Relaxed structures: P63/mcm Sc5Ge3(10-10) on Pa-3 CuS2(110)

1 cell of Sc5Ge3(10-10) on 1 of CuS2(110), with [0001] along [001]; the film is strained by +2.8% and −2.2% in the plane and −0.1% along its normal. The learned potential PET-MAD placed the film on the substrate, for up to three pairs of terminations. DFT then relaxed up to 6 Å on each side of the interface, with the rest of the substrate held and the rest of the film rigid, and the same atoms of each slab alone.

The interface (12 Cu, 12 Ge, 24 S and 20 Sc atoms), relaxed in r2SCAN+rVV10:
68
Lattice="5.7607 0 0 0 8.1468 0 0 0 38.4" pbc="T T F"
S 4.932 6.204 6.587
S 5.098 1.282 7.496
S 0.67 2.803 7.475
Cu 2.952 6.082 7.747
Cu 2.917 2.111 7.916
S 0.55 6.169 8.083
S 3.531 4.116 8.707
Cu 0.089 4.11 9.45
Cu 5.725 8.136 9.468
S 2.236 0.772 9.571
S 3.47 7.308 9.591
S 2.307 4.094 10.35
S 5.174 2.044 10.687
Cu 2.874 2.05 11.537
S 5.205 5.263 11.515
S 0.581 6.937 11.523
Cu 2.891 6.1 11.566
S 0.582 2.037 12.339
S 3.462 0 12.73
S 3.509 3.267 13.514
S 2.318 4.91 13.523
Cu 0.043 4.076 13.553
Cu 5.744 8.142 13.562
S 2.299 8.093 14.409
S 5.139 6.115 14.777
Cu 2.902 1.974 15.306
Cu 2.888 6.024 15.532
S 5.143 1.248 15.604
S 0.683 2.858 15.564
S 0.69 6.102 16.365
Cu 0.364 0.023 17.245
Cu 5.546 4.177 17.153
S 3.307 4.711 17.449
S 1.956 1.075 18.431
S 4.539 7.547 18.68
S 5.403 3.029 19.112
Sc 2.043 3.471 19.19
Sc 4.58 5.342 19.691
Sc 0.15 0.733 20.164
Sc 2.996 0.043 20.434
Ge 1.462 5.93 20.814
Ge 3.959 2.679 21.075
Ge 1.651 1.884 22.317
Ge 4.629 6.841 22.298
Sc 0.135 4.253 22.662
Sc 3.009 4.61 22.662
Sc 1.55 7.475 23.296
Sc 4.479 1.221 23.35
Sc 1.597 2.293 24.984
Ge 4.476 3.473 24.984
Ge 1.599 5.3 24.984
Sc 4.477 6.48 24.984
Sc 4.477 1.289 26.648
Sc 1.597 7.483 26.646
Sc 0.158 4.386 27.258
Sc 3.038 4.388 27.262
Ge 1.599 1.903 27.626
Ge 4.48 6.869 27.628
Ge 4.481 2.821 29.238
Ge 1.6 5.951 29.243
Sc 0.157 0.313 29.491
Sc 3.038 0.313 29.494
Sc 1.596 3.376 30.075
Sc 4.478 5.397 30.074
Ge 1.6 1.397 31.745
Ge 4.474 7.371 31.753
Sc 4.484 1.913 31.862
Sc 1.589 6.862 31.866

The strained slab of P63/mcm Sc5Ge3(10-10) alone (12 Ge and 20 Sc atoms), relaxed in r2SCAN+rVV10:
32
Lattice="5.7607 0 0 0 8.1468 0 0 0 25.6" pbc="T T F"
Sc 1.56 3.267 6.842
Sc 4.44 5.465 6.842
Sc 0.12 0.292 7.328
Sc 3.001 0.293 7.331
Ge 4.442 2.811 7.447
Ge 1.561 5.922 7.447
Ge 1.559 1.869 9.217
Ge 4.441 6.863 9.217
Sc 0.12 4.367 9.545
Sc 3 4.365 9.543
Sc 4.441 1.278 10.178
Sc 1.56 7.454 10.178
Sc 1.56 2.273 11.851
Ge 4.439 3.452 11.852
Ge 1.562 5.28 11.851
Sc 4.44 6.46 11.851
Sc 4.44 1.268 13.516
Sc 1.56 7.463 13.513
Sc 0.121 4.366 14.126
Sc 3.001 4.367 14.129
Ge 1.562 1.883 14.493
Ge 4.443 6.848 14.496
Ge 4.444 2.801 16.105
Ge 1.563 5.931 16.11
Sc 0.12 0.292 16.359
Sc 3.001 0.292 16.361
Sc 1.559 3.356 16.942
Sc 4.441 5.376 16.941
Ge 1.563 1.377 18.612
Ge 4.437 7.351 18.62
Sc 4.447 1.892 18.73
Sc 1.552 6.842 18.734

The interface (12 Cu, 12 Ge, 24 S and 20 Sc atoms), relaxed in r2SCAN+rVV10:
68
Lattice="5.7607 0 0 0 8.1468 0 0 0 38.4" pbc="T T F"
S 4.932 6.204 6.54
S 5.098 1.282 7.449
S 0.67 2.803 7.428
Cu 2.952 6.082 7.7
Cu 2.917 2.111 7.869
S 0.55 6.169 8.036
S 3.531 4.116 8.66
Cu 0.089 4.11 9.404
Cu 5.725 8.136 9.421
S 2.236 0.772 9.524
S 3.47 7.308 9.544
S 2.307 4.094 10.303
S 5.174 2.044 10.641
Cu 2.874 2.05 11.49
S 5.205 5.263 11.468
Cu 2.891 6.1 11.519
S 0.581 6.937 11.476
S 0.582 2.037 12.292
S 3.462 0 12.684
S 2.295 4.872 13.407
Cu 5.757 0.026 13.517
S 3.493 3.233 13.46
Cu 0.017 4.047 13.537
S 2.349 0.013 14.39
S 5.195 6.113 14.661
Cu 2.889 5.997 15.366
Cu 2.919 2.171 15.506
S 5.127 1.215 15.597
S 0.611 2.86 15.612
S 0.704 6.101 16.253
S 3.491 4.243 16.802
Cu 0.29 8.122 17.228
Cu 5.677 4.072 17.517
S 2.096 1.024 18.14
S 2.091 4.226 18.46
S 4.845 7.071 18.799
Ge 5.092 3.144 19.782
Ge 2.224 7.904 19.952
Sc 3.612 5.454 20.137
Sc 0.687 5.6 20.11
Sc 2.204 2.449 20.318
Sc 5.09 0.492 20.68
Sc 5.065 3.443 22.389
Ge 2.154 4.58 22.401
Ge 5.042 6.438 22.443
Sc 2.161 7.578 22.433
Sc 2.172 2.425 24.047
Sc 5.045 0.451 24.101
Sc 0.727 5.514 24.685
Sc 3.609 5.514 24.681
Ge 5.047 3.027 25.085
Ge 2.17 7.998 25.09
Ge 2.166 3.925 26.57
Ge 5.049 7.101 26.572
Sc 0.728 1.44 26.977
Sc 3.607 1.441 26.975
Sc 5.045 4.547 27.573
Sc 2.168 6.48 27.576
Ge 2.166 0.474 29.235
Ge 5.046 2.407 29.234
Sc 2.164 3.523 29.233
Sc 5.047 7.506 29.234
Sc 5.041 4.567 31.063
Sc 2.163 6.454 31.065
Sc 0.726 1.441 31.458
Sc 3.608 1.44 31.459
Ge 2.17 3.781 31.89
Ge 5.049 7.244 31.889

The strained slab of P63/mcm Sc5Ge3(10-10) alone (12 Ge and 20 Sc atoms), relaxed in r2SCAN+rVV10:
32
Lattice="5.7607 0 0 0 8.1468 0 0 0 25.6" pbc="T T F"
Ge 5.047 3.196 6.713
Ge 2.166 7.838 6.715
Sc 0.722 5.519 7.212
Sc 3.603 5.514 7.212
Sc 5.04 0.504 7.587
Sc 2.159 2.382 7.587
Sc 5.043 3.393 9.382
Ge 2.162 4.57 9.401
Ge 5.043 6.463 9.401
Sc 2.162 7.64 9.383
Sc 5.043 0.469 11.036
Sc 2.163 2.417 11.035
Sc 0.722 5.517 11.655
Sc 3.603 5.517 11.651
Ge 5.042 3.03 12.055
Ge 2.164 8.002 12.06
Ge 2.161 3.929 13.54
Ge 5.044 7.105 13.543
Sc 0.723 1.443 13.947
Sc 3.602 1.445 13.945
Sc 5.04 4.55 14.544
Sc 2.163 6.483 14.546
Ge 2.16 0.477 16.205
Ge 5.041 2.41 16.204
Sc 2.159 3.527 16.204
Sc 5.041 7.509 16.204
Sc 5.036 4.57 18.033
Sc 2.158 6.457 18.036
Sc 0.721 1.444 18.428
Sc 3.603 1.443 18.43
Ge 2.165 3.784 18.861
Ge 5.044 7.247 18.859
